Relaxed point defects in ZrNi2Si2 (I4/mmm)

Each is one defect in a periodic cell, named by the atoms that it adds and removes. Nearby atoms may have rearranged, and its site needn't be the most stable one. Unless it was free, the lattice is the bulk crystal's, which may come from another functional.

One interstitial O atom (Ni26OSi26Zr13), relaxed in r2SCAN with the lattice free:
66
Lattice="0 0 9.7124 -9.4057 -1.8802 -4.8562 1.8811 -9.401 4.8562" pbc="T T T"
Ni -7.458 -1.881 -2.441
Si -5.623 -1.884 -1.168
Zr -7.528 -7.512 -0.007
Zr -7.451 -3.821 -0.007
Zr -3.778 -3.768 -0.007
Si -5.629 -9.395 1.159
Si -5.647 -5.648 1.159
Si -1.899 -5.632 1.162
Si -5.623 -1.884 1.153
Si -1.903 -1.936 1.153
Ni -3.751 -9.393 2.42
Ni -7.532 -9.34 2.372
Ni -5.635 -7.513 2.421
Ni -1.891 -7.512 2.413
Ni -7.52 -5.652 2.426
Ni -3.773 -5.643 2.413
Ni -0.015 -5.618 2.405
Ni -5.643 -3.771 2.42
Ni -1.903 -3.784 2.448
Ni -7.458 -1.881 2.426
Ni -3.766 -1.892 2.431
Ni -0.013 -1.945 2.372
Si -0.007 -0.003 3.313
Si -7.519 -7.525 3.685
Si -3.76 -7.509 3.681
Si -0.02 -7.469 3.687
Si -7.516 -3.771 3.683
Si -3.787 -3.774 3.681
Si 0.005 -3.759 3.684
Zr -1.923 -9.399 4.849
Zr -5.564 -9.343 4.849
Zr -5.651 -5.651 4.849
Zr -1.887 -5.621 4.849
Zr -5.655 -1.883 4.849
Zr -1.93 -1.939 4.849
Si -7.519 -7.525 6.013
Si -3.76 -7.509 6.017
Si -0.02 -7.469 6.011
Si -7.516 -3.771 6.015
Si -3.787 -3.774 6.017
Si 0.005 -3.759 6.013
Si -0.007 -0.003 6.384
Ni -0.085 -9.402 7.099
Ni -3.751 -9.393 7.278
Ni -7.532 -9.34 7.326
Ni -5.635 -7.513 7.277
Ni -1.891 -7.512 7.285
Ni -7.52 -5.652 7.272
Ni -3.773 -5.643 7.285
Ni -0.015 -5.618 7.293
Ni -5.643 -3.771 7.278
Ni -1.903 -3.784 7.25
Ni -3.766 -1.892 7.266
Ni -0.013 -1.945 7.326
Si -5.629 -9.395 8.539
Si -1.879 -9.402 8.532
Si -5.647 -5.648 8.538
Si -1.899 -5.632 8.535
Si -1.903 -1.936 8.544
O 1.141 -9.4 9.705
Zr -3.765 -7.522 9.705
Zr -0.041 -7.458 9.705
Zr -0.001 -3.783 9.705
Zr -0.008 -0.001 9.705
Si -1.879 -9.402 10.878
Ni -0.085 -9.402 12.311
